Relaxed structures: P213 PdGa(100) on Fm-3m Cu(100)

1 cell of PdGa(100) on 4 of Cu(100), with [001] along [011]; the film is strained by +3.2% and +3.2% in the plane and −2.8% along its normal. The learned potential PET-MAD placed the film on the substrate, for up to three pairs of terminations. DFT then relaxed up to 6 Å on each side of the interface, with the rest of the substrate held and the rest of the film rigid, and the same atoms of each slab alone.

The interface (28 Cu, 10 Ga and 10 Pd atoms), relaxed in r2SCAN+rVV10:
48
Lattice="5.0479 0 0 0 5.0479 0 0 0 35.84" pbc="T T F"
Cu 0 2.523 6.755
Cu 2.524 2.523 6.755
Cu 0 5.047 6.755
Cu 2.524 5.047 6.755
Cu 1.261 1.261 8.473
Cu 3.785 1.261 8.473
Cu 1.261 3.784 8.473
Cu 3.785 3.784 8.473
Cu 0.001 0.001 10.25
Cu 2.525 0.001 10.25
Cu 0.001 2.525 10.25
Cu 2.525 2.525 10.25
Cu 1.262 1.262 12.004
Cu 3.786 1.262 12.004
Cu 1.262 3.786 12.004
Cu 3.786 3.786 12.004
Cu 2.524 0.009 13.774
Cu 5.045 0.006 13.77
Cu 2.527 2.521 13.763
Cu 5.044 2.523 13.759
Cu 1.257 1.282 15.542
Cu 1.26 3.773 15.529
Cu 3.785 3.786 15.528
Cu 3.787 1.276 15.576
Cu 0.036 5.016 17.291
Cu 2.493 5.018 17.281
Cu 2.536 2.575 17.359
Cu 5.02 2.574 17.36
Ga 1.261 1.522 19.116
Pd 3.761 0.895 19.23
Ga 3.774 3.418 19.612
Pd 1.256 4.125 19.707
Ga 2.631 0.686 21.444
Pd 0.181 1.821 21.369
Ga 0.239 4.245 22.124
Pd 2.703 3.2 22.191
Pd 3.821 0.657 23.637
Ga 1.253 1.705 23.72
Ga 3.729 3.28 24.538
Pd 1.26 4.28 24.602
Ga 2.762 0.752 26.042
Pd 0.197 1.737 25.971
Pd 2.74 3.172 26.884
Ga 0.209 4.215 26.861
Pd 3.777 0.697 28.354
Ga 1.224 1.612 28.554
Pd 1.304 4.162 29.111
Ga 3.921 3.27 29.17

The strained slab of P213 PdGa(100) alone (10 Ga and 10 Pd atoms), relaxed in r2SCAN+rVV10:
20
Lattice="5.0479 0 0 0 5.0479 0 0 0 24" pbc="T T F"
Pd 3.841 0.873 7.003
Ga 1.412 1.767 6.972
Ga 3.775 3.442 7.532
Pd 1.271 4.325 7.712
Pd 0.202 1.869 9.208
Ga 2.757 0.762 9.255
Ga 0.238 4.279 10.031
Pd 2.71 3.249 10.098
Pd 3.817 0.712 11.523
Ga 1.24 1.737 11.573
Ga 3.735 3.327 12.425
Pd 1.267 4.327 12.489
Ga 2.769 0.798 13.929
Pd 0.204 1.784 13.858
Ga 0.216 4.262 14.748
Pd 2.746 3.218 14.772
Pd 3.784 0.743 16.241
Ga 1.231 1.659 16.441
Pd 1.31 4.209 16.998
Ga 3.927 3.316 17.057
